Relaxed surfaces of Mg3Ga2Te4O18 (P321)

Miller indices refer to the conventional cell with roughly a = 8.7 Å, c = 4.5 Å. A slab's termination, or an adsorbate's site, needn't be the most stable one. Unless it was free, the lattice is the bulk crystal's, which may come from another functional.

A (0001) slab (6 Ga, 9 Mg, 54 O and 12 Te atoms), relaxed in r2SCAN with the first 36 atoms held:
81
Lattice="8.6372 0 0 -4.3186 7.4801 0 0 0 27.9199" pbc="T T F"
O 1.39 0.774 11.623
O 7.272 0.817 11.623
O 4.294 5.889 11.623
O 4.548 0.852 11.728
O 2.783 3.115 11.728
O 5.625 3.512 11.728
O 0.01 3.264 11.849
O -1.497 5.839 11.849
O 1.487 5.857 11.849
Te 5.841 0 12.823
Te 1.398 2.421 12.823
Ga 4.319 2.493 12.759
Te -2.921 5.059 12.823
Ga 0 4.987 12.887
O 2.821 1.641 13.797
O 5.806 1.623 13.797
O 4.329 4.216 13.797
O 1.306 3.968 13.917
O -1.536 4.365 13.917
O 0.229 6.628 13.917
O -0.024 1.591 14.023
O -2.929 6.706 14.023
O 2.953 6.664 14.023
Te 0 0 15.107
Mg 3.17 0 15.107
Mg -1.585 2.745 15.107
Mg 2.734 4.735 15.107
O 1.39 0.774 16.191
O 7.272 0.817 16.191
O 4.294 5.889 16.191
O 4.548 0.852 16.297
O 2.783 3.115 16.297
O 5.625 3.512 16.297
O 0.01 3.264 16.418
O -1.497 5.839 16.418
O 1.487 5.857 16.418
O 4.816 0.883 6.977
O 2.676 2.868 6.977
O 5.464 3.729 6.977
O 0.043 3.208 7.331
O -1.562 5.839 7.331
O 1.519 5.913 7.331
Ga 4.319 2.493 7.785
Ga 0 4.987 8.164
Te 1.46 2.558 8.341
Te -2.834 4.937 8.341
Te 1.374 7.466 8.341
O 2.838 1.612 9.196
O 5.822 1.652 9.196
O 4.295 4.216 9.196
O -0.011 1.577 9.425
O 1.363 4.083 9.386
O -1.464 4.258 9.386
O 0.101 6.619 9.386
O -2.947 6.701 9.425
O 2.958 6.682 9.425
Te 0 0 10.517
Mg 3.12 0.03 10.574
Mg 7.051 2.687 10.574
Mg 2.785 4.762 10.574
Ga 4.319 2.493 17.29
Te 5.859 0 17.401
Te 1.389 2.406 17.401
Ga 0 4.987 17.429
Te -2.929 5.074 17.401
O 5.728 1.626 18.377
O 2.863 1.707 18.377
O 4.365 4.147 18.377
O 1.306 3.975 18.53
O -1.529 4.362 18.53
O 0.224 6.623 18.53
O 0.123 1.56 18.555
O -3.029 6.594 18.555
O 2.907 6.806 18.555
Mg -1.463 2.55 19.316
Mg 2.842 4.938 19.316
Mg -1.379 7.472 19.316
Te 0 0 19.997
O 1.642 0.362 20.738
O 7.503 1.241 20.738
O 3.812 5.877 20.738

A (03-32) slab (14 Ga, 21 Mg, 126 O and 28 Te atoms), relaxed in r2SCAN:
189
Lattice="8.6372 0 0 0 20.289 0 0 0 27.0705" pbc="T T F"
O 7.038 3.048 7.146
O 5.664 12.008 8.044
O 5.81 18.866 7.998
O 8.518 5.231 8.098
Te 8.518 3.242 8.231
O 5.805 5.48 8.168
O 2.968 5.182 8.273
O 8.299 11.81 8.305
O 3.132 18.49 8.34
O 8.461 18.72 8.278
O 3.142 8.019 8.401
O 8.156 14.547 8.431
O 5.777 1.016 8.483
Mg 5.585 3.13 8.525
O 8.636 7.823 8.547
O 5.919 7.951 8.5
O 2.986 1.059 8.598
O 8.608 1.167 8.57
Te 7.282 6.611 8.624
Ga 4.274 6.658 8.565
Ga 4.234 20.044 8.576
Te 7.219 20.065 8.583
Te 7.004 13.131 8.656
Mg 5.869 16.936 8.651
Mg 5.86 10.036 8.776
O 5.578 14.719 8.79
O 2.797 14.573 8.99
O 1.408 3.314 9.682
Mg 1.705 8.191 9.702
O 1.624 10.248 9.726
O 4.151 3.262 9.849
O 7.289 3.323 9.758
Mg 1.018 14.825 9.9
O 4.309 16.7 9.922
O 4.276 10.228 9.998
O 1.473 16.893 9.978
Te 2.83 4.637 10.052
O 7.336 9.909 10.088
Ga 0.018 11.327 10.098
Te 4.182 14.768 10.139
O 7.193 16.857 10.051
Mg 1.674 1.136 10.162
Te 2.912 18.121 10.169
Ga 0.025 18.197 10.235
O 4.152 6.006 10.386
O 1.378 6.113 10.426
Te 2.909 11.483 10.365
O 1.474 12.682 10.385
O 4.348 19.363 10.423
O 7.279 19.65 10.389
O 7.207 6.126 10.521
O 7.163 12.691 10.474
O 4.334 12.829 10.519
O 1.529 19.39 10.491
O 5.891 1.604 11.376
O 5.662 14.905 11.472
O 0.048 1.606 11.563
O 0.055 8.12 11.565
O 2.952 14.943 11.622
O 8.425 14.948 11.59
O 3.038 1.312 11.678
Ga 4.347 2.748 11.746
Te 7.287 2.853 11.714
O 2.87 8.273 11.723
O 5.853 8.272 11.691
Te 0.055 6.228 11.806
Mg 5.861 19.906 11.767
O 2.865 4.104 11.879
O 5.852 4.079 11.939
Mg 5.49 6.145 11.859
Te 7.282 9.515 11.943
Te 7.101 16.281 11.865
O 0.052 4.327 12.049
Ga 4.374 9.543 11.954
O 0.049 10.771 12.063
O 3.024 10.999 12.137
Mg 5.919 12.792 12.12
O 8.395 17.665 12.093
O 2.903 17.713 12.204
O 5.687 17.703 12.204
O 5.87 10.745 12.279
O 7.29 6.346 13.145
O 1.402 6.315 13.169
O 1.558 13.249 13.209
O 4.348 19.761 13.238
O 4.123 6.364 13.275
O 1.484 19.977 13.334
O 4.339 13.242 13.41
O 7.157 19.995 13.399
Te 2.932 0.905 13.535
Te 2.815 7.715 13.535
Mg 1.573 11.283 13.51
O 7.376 12.966 13.496
Ga 0.034 14.418 13.5
Te 2.932 14.526 13.536
Mg 1.145 17.86 13.535
Te 4.29 17.86 13.535
Ga 0.034 1.013 13.571
O 7.376 2.465 13.574
Mg 1.573 4.147 13.56
O 4.339 2.188 13.661
O 1.484 15.743 13.737
O 7.157 15.724 13.671
O 4.123 9.066 13.796
O 4.348 15.959 13.833
O 1.558 2.181 13.861
O 1.402 9.116 13.901
O 7.29 9.084 13.925
O 5.87 4.685 14.791
O 3.024 4.432 14.934
O 2.903 18.007 14.866
O 5.687 18.017 14.867
Mg 5.919 2.638 14.951
O 0.049 4.66 15.007
O 0.052 11.104 15.021
O 8.395 18.054 14.978
Ga 4.374 5.887 15.116
Te 7.282 5.916 15.128
O 5.852 11.351 15.132
Mg 5.49 9.286 15.212
O 2.865 11.327 15.191
Te 7.101 19.439 15.206
O 2.87 7.157 15.348
Te 0.055 9.202 15.265
Ga 4.347 12.682 15.325
Mg 5.861 15.814 15.304
O 2.952 0.487 15.449
O 5.853 7.159 15.379
Te 7.287 12.578 15.357
O 3.038 14.119 15.392
O 8.425 0.483 15.48
O 0.055 7.31 15.505
O 0.048 13.825 15.508
O 5.662 0.525 15.598
O 5.891 13.827 15.695
O 7.207 9.304 16.55
O 4.334 2.602 16.552
O 7.163 2.739 16.596
O 1.378 9.317 16.644
O 1.529 16.33 16.58
O 4.348 16.356 16.647
O 1.474 2.748 16.685
Te 2.909 3.947 16.706
O 4.152 9.424 16.684
O 7.279 16.07 16.681
Ga 0.025 17.523 16.836
Te 4.182 0.662 16.931
Mg 1.674 14.295 16.909
Te 2.912 17.599 16.901
Ga 0.018 4.103 16.973
O 7.336 5.521 16.983
Te 2.83 10.793 17.019
O 7.193 18.862 17.019
O 4.276 5.203 17.073
O 1.473 18.826 17.093
O 4.309 19.019 17.148
Mg 1.018 0.605 17.17
O 4.151 12.169 17.222
O 1.624 5.182 17.345
O 7.289 12.107 17.313
Mg 1.705 7.239 17.369
O 1.408 12.116 17.389
O 2.797 0.858 18.081
O 5.578 0.712 18.28
Mg 5.86 5.395 18.294
Te 7.004 2.299 18.414
Te 7.282 8.82 18.446
Mg 5.869 18.784 18.42
O 8.636 7.608 18.523
Ga 4.274 8.773 18.505
Mg 5.585 12.301 18.546
O 8.608 14.264 18.501
O 2.986 14.371 18.472
Ga 4.234 15.676 18.494
Te 7.219 15.654 18.487
O 8.156 0.883 18.64
O 5.919 7.479 18.57
O 5.777 14.415 18.588
O 3.142 7.411 18.669
O 3.132 17.229 18.73
O 8.299 3.62 18.765
O 2.968 10.249 18.797
Te 8.518 12.189 18.84
O 8.461 17 18.792
O 5.805 9.95 18.902
O 5.664 3.423 19.027
O 8.518 10.2 18.973
O 5.81 16.854 19.072
O 7.038 12.382 19.925

A (03-32) slab (14 Ga, 21 Mg, 126 O and 28 Te atoms), relaxed in r2SCAN:
189
Lattice="8.6372 0 0 0 20.289 0 0 0 27.0705" pbc="T T F"
O 6.994 3.067 7.132
O 5.678 12.004 8.044
O 5.809 18.86 7.995
Te 8.524 3.251 8.146
O 8.494 5.257 8.068
O 5.794 5.486 8.18
O 2.952 5.193 8.279
O 8.306 11.822 8.313
O 3.119 18.523 8.343
O 8.447 18.684 8.285
O 3.112 7.995 8.411
O 8.164 14.548 8.44
O 5.78 1.006 8.485
O 8.592 1.136 8.549
Mg 5.6 3.131 8.536
O 5.904 7.956 8.5
O 2.974 1.046 8.614
Ga 4.272 6.648 8.58
Te 7.275 6.618 8.625
O 8.617 7.846 8.57
Ga 4.255 20.052 8.59
Te 7.228 20.056 8.582
Te 7.004 13.138 8.668
Mg 5.887 16.938 8.65
Mg 5.868 10.033 8.779
O 5.584 14.715 8.789
O 2.803 14.57 8.99
O 1.414 3.321 9.717
O 7.316 3.317 9.733
Mg 1.682 8.189 9.726
O 1.625 10.25 9.729
O 4.147 3.252 9.838
Mg 1.029 14.825 9.916
O 4.309 16.706 9.905
O 4.275 10.224 9.989
O 1.481 16.894 9.979
Te 2.812 4.62 10.056
O 7.337 9.918 10.092
Ga 0.021 11.331 10.109
Te 4.185 14.772 10.141
O 7.198 16.845 10.058
Mg 1.651 1.154 10.172
Te 2.912 18.129 10.175
Ga 0.026 18.192 10.234
O 4.14 5.995 10.392
O 1.373 6.116 10.43
Te 2.913 11.484 10.364
O 1.478 12.684 10.387
O 4.353 19.362 10.428
O 7.278 19.639 10.39
O 7.202 6.128 10.523
O 7.165 12.695 10.484
O 4.338 12.829 10.516
O 1.526 19.392 10.496
O 5.896 1.604 11.361
O 5.662 14.906 11.472
O 0.054 1.595 11.557
O 0.052 8.122 11.57
O 2.954 14.945 11.621
O 8.428 14.942 11.599
O 3.042 1.31 11.676
Ga 4.354 2.747 11.742
Te 7.297 2.854 11.683
O 2.868 8.275 11.722
O 5.852 8.274 11.688
Te 0.051 6.226 11.805
Mg 5.867 19.909 11.765
O 2.884 4.104 11.891
O 5.858 4.077 11.92
Mg 5.485 6.137 11.856
Te 7.281 9.516 11.946
Te 7.107 16.278 11.871
Ga 4.373 9.541 11.955
O 0.054 4.328 12.052
O 0.049 10.773 12.068
O 3.029 10.999 12.135
Mg 5.926 12.793 12.136
O 8.401 17.661 12.094
O 2.908 17.712 12.204
O 5.692 17.7 12.203
O 5.868 10.746 12.282
O 7.286 6.346 13.145
O 1.399 6.316 13.169
O 1.562 13.248 13.211
O 4.352 19.76 13.237
O 4.122 6.367 13.275
O 1.487 19.977 13.334
O 4.345 13.247 13.412
O 7.158 19.996 13.394
Te 2.934 0.904 13.531
Te 2.81 7.715 13.535
Mg 1.581 11.282 13.515
O 7.378 12.964 13.519
Ga 0.034 14.412 13.511
Te 2.934 14.526 13.539
Mg 1.15 17.86 13.535
Te 4.296 17.86 13.535
Ga 0.034 1.019 13.559
O 7.378 2.467 13.551
Mg 1.581 4.148 13.555
O 4.345 2.183 13.658
O 1.487 15.743 13.737
O 7.158 15.723 13.676
O 4.122 9.064 13.795
O 4.352 15.959 13.833
O 1.562 2.182 13.859
O 1.399 9.115 13.902
O 7.286 9.084 13.925
O 5.868 4.684 14.788
Mg 5.926 2.637 14.934
O 3.029 4.431 14.936
O 2.908 18.007 14.866
O 5.692 18.019 14.867
O 0.049 4.658 15.003
O 0.054 11.103 15.018
O 8.401 18.058 14.976
Ga 4.373 5.89 15.115
Te 7.281 5.914 15.124
Mg 5.485 9.294 15.214
O 2.884 11.326 15.179
O 5.858 11.354 15.151
Te 7.107 19.441 15.2
O 2.868 7.156 15.348
Te 0.051 9.204 15.266
Ga 4.354 12.684 15.329
Mg 5.867 15.81 15.305
O 2.954 0.486 15.449
O 5.852 7.157 15.382
Te 7.297 12.577 15.387
O 3.042 14.121 15.395
O 8.428 0.488 15.471
O 0.052 7.309 15.501
O 0.054 13.835 15.514
O 5.662 0.524 15.598
O 5.896 13.827 15.71
O 7.202 9.303 16.547
O 4.338 2.602 16.554
O 7.165 2.736 16.587
O 1.373 9.315 16.641
O 1.526 16.327 16.574
O 4.353 16.357 16.643
O 1.478 2.746 16.683
Te 2.913 3.946 16.707
O 4.14 9.435 16.678
O 7.278 16.081 16.681
Ga 0.026 17.527 16.836
Te 4.185 0.659 16.929
Mg 1.651 14.277 16.899
Te 2.912 17.59 16.896
Ga 0.021 4.1 16.961
O 7.337 5.513 16.978
Te 2.812 10.81 17.015
O 7.198 18.875 17.013
O 4.275 5.206 17.082
O 1.481 18.825 17.091
Mg 1.029 0.605 17.155
O 4.147 12.178 17.232
O 4.309 19.014 17.165
O 1.625 5.18 17.342
Mg 1.682 7.241 17.345
O 7.316 12.114 17.338
O 1.414 12.109 17.353
O 2.803 0.861 18.081
O 5.584 0.716 18.281
Mg 5.868 5.397 18.291
Te 7.004 2.292 18.402
Te 7.275 8.813 18.445
Mg 5.887 18.781 18.42
O 8.617 7.584 18.5
Ga 4.272 8.782 18.49
Mg 5.6 12.3 18.535
O 8.592 14.294 18.522
O 2.974 14.384 18.457
Ga 4.255 15.667 18.481
Te 7.228 15.663 18.489
O 8.164 0.882 18.63
O 5.904 7.474 18.57
O 5.78 14.424 18.585
O 3.112 7.436 18.659
O 3.119 17.197 18.727
O 8.306 3.608 18.757
O 2.952 10.238 18.792
O 8.447 17.035 18.785
O 5.794 9.944 18.89
Te 8.524 12.179 18.924
O 5.678 3.426 19.026
O 8.494 10.173 19.003
O 5.809 16.859 19.076
O 6.994 12.363 19.938

A (01-11) slab (6 Ga, 9 Mg, 54 O and 12 Te atoms), relaxed in r2SCAN with the first 27 atoms held:
81
Lattice="8.6372 0 0 -4.3186 8.7648 0 0 0 25.5268" pbc="T T F"
O 4.089 4.87 11.059
Mg 1.585 7.105 11.088
O -1.39 4.858 11.19
O 1.365 4.894 11.168
O 5.854 0.343 11.259
O -0.01 0.279 11.439
O 3.012 0.004 11.466
Ga 4.319 1.41 11.814
Te 7.239 1.506 11.831
O 2.831 2.694 12.246
O 5.816 2.679 12.255
O 0.024 2.84 12.422
Te 0 4.762 12.519
Mg 5.468 4.762 12.519
O 0.024 6.685 12.615
O -2.821 6.846 12.782
O 2.831 6.831 12.791
Te -1.398 8.019 13.206
Ga 4.319 8.114 13.223
O 4.308 0.481 13.598
O 7.331 0.756 13.571
O 1.536 0.417 13.778
O -1.39 4.667 13.847
Mg 1.585 2.42 13.949
O 1.365 4.631 13.869
O 4.089 4.655 13.978
Te 2.796 5.953 14.468
O 1.206 2.873 7.142
O 1.649 6.778 7.208
O 3.446 0.554 7.298
O 4.002 1.738 7.34
O 7.112 2.443 7.398
Mg 1.575 4.77 7.501
O 4.295 6.619 7.497
O -1.172 6.468 7.553
Ga 0.131 7.761 7.919
Te 3.056 7.849 8.074
O 5.934 0.24 8.337
O 0.157 0.426 8.424
Te -0.029 2.444 8.427
Mg 5.59 2.362 8.666
O 0.016 4.404 8.817
O 2.928 4.448 8.879
O 5.858 4.514 8.856
Te -1.349 5.705 9.276
Ga 4.413 5.681 9.343
O 0.054 6.971 9.71
O 1.418 2.243 9.848
O -2.746 6.879 9.831
O 3.065 7.087 9.756
O 7.327 2.227 9.985
O 4.1 2.257 10.056
Mg 1.477 0.1 10.189
Te 2.784 3.548 10.557
Mg 5.862 0.688 14.956
O -1.379 7.271 15.02
O 4.085 7.251 14.991
O 1.399 7.24 15.142
O 5.836 2.689 15.21
O -0.015 2.673 15.271
O 2.938 2.355 15.464
Te -1.429 3.895 15.748
Ga 4.314 3.769 15.762
O 2.864 5.074 16.136
O 5.793 5.061 16.163
O 0 5.213 16.257
Te -0.081 7.16 16.441
O 4.553 0.266 16.533
Mg -3.16 7.121 16.545
O 1.336 0.478 16.775
O 7.238 0.422 16.939
Ga -0.009 1.786 16.97
Te 2.924 1.649 17.232
O -1.208 3.169 17.468
Mg 1.525 4.663 17.451
O 4.137 3.087 17.588
O -1.425 7.127 17.654
O 1.348 6.748 17.839
O 1.433 2.767 17.889
O 4.174 6.942 18.119
Te 2.753 8.021 18.4

A (10-11) slab (6 Ga, 9 Mg, 54 O and 12 Te atoms), relaxed in r2SCAN with the first 28 atoms held:
81
Lattice="8.6372 0 0 4.3186 8.7648 0 0 0 27.3707" pbc="T T F"
Mg 7.052 7.105 11.553
O 5.625 8.38 12.169
Te 1.398 1.506 12.297
Ga 4.319 1.477 12.389
O 4.548 3.415 12.413
O 11.42 8.041 12.376
O 8.647 8.231 12.401
O 7.272 3.501 12.484
O 10.027 3.537 12.462
Mg 3.17 4.762 12.984
Te 8.637 4.762 12.984
O 7.272 6.024 13.484
O 10.027 5.988 13.506
O 8.647 1.294 13.567
O 2.783 1.484 13.593
O 4.548 6.11 13.555
Ga 4.319 8.047 13.579
Te 10.035 8.019 13.672
O 5.625 1.145 13.799
Mg 7.052 2.42 14.415
O 8.613 3.97 14.739
O 5.806 4.06 14.948
Te 5.841 5.953 14.934
O 5.806 7.846 14.919
O 11.458 7.861 14.91
O 2.821 4.045 14.958
O 8.613 7.936 15.129
Mg 2.734 0.721 15.452
O 7.541 8.257 7.276
O 8.289 3.239 7.374
Mg 7.225 4.755 7.978
O 5.762 6.046 8.093
Te 5.84 8.003 8.354
O 1.559 1.368 8.485
O 2.848 5.518 8.464
O 8.751 5.85 8.485
Ga 8.649 7.717 8.619
O 7.377 0.944 8.694
Te 8.541 2.319 8.944
Mg 2.984 2.589 9.395
O 9.953 3.637 9.597
O 4.605 3.672 9.559
Ga 4.4 5.665 9.556
O 7.251 3.629 9.69
O 4.478 7.617 9.681
O 7.148 7.913 9.743
Te 10.148 5.576 9.769
O 10.077 7.557 9.753
Mg 7.182 0.07 10.504
O 8.72 1.599 10.825
O 5.808 5.454 10.94
O 5.766 1.653 11.021
Te 5.855 3.551 11.037
O 2.901 5.48 11.027
O 2.861 1.649 11.086
O 8.671 5.596 11.21
O 7.238 1.642 16.223
O 1.346 1.99 16.175
O 4.352 1.844 16.35
Te 10.06 3.9 16.257
O 4.548 5.821 16.314
O 7.254 5.892 16.282
Ga 4.28 3.903 16.363
O 10.05 5.953 16.359
Mg 11.781 7.151 16.737
Te 8.627 7.131 16.935
O 7.247 8.463 17.34
Te 5.86 1.648 17.445
O 8.634 3.673 17.511
O 2.782 3.985 17.522
O 10.041 8.386 17.453
O 4.387 8.404 17.626
Ga 8.723 1.679 17.654
O 5.63 3.522 17.738
Mg 7.065 4.905 18.168
O 8.451 6.337 18.552
O 5.685 6.327 18.724
O 7.064 1.551 18.838
Te 5.891 8.187 18.775
O 1.39 1.285 18.972
O 6.546 7.98 20.462
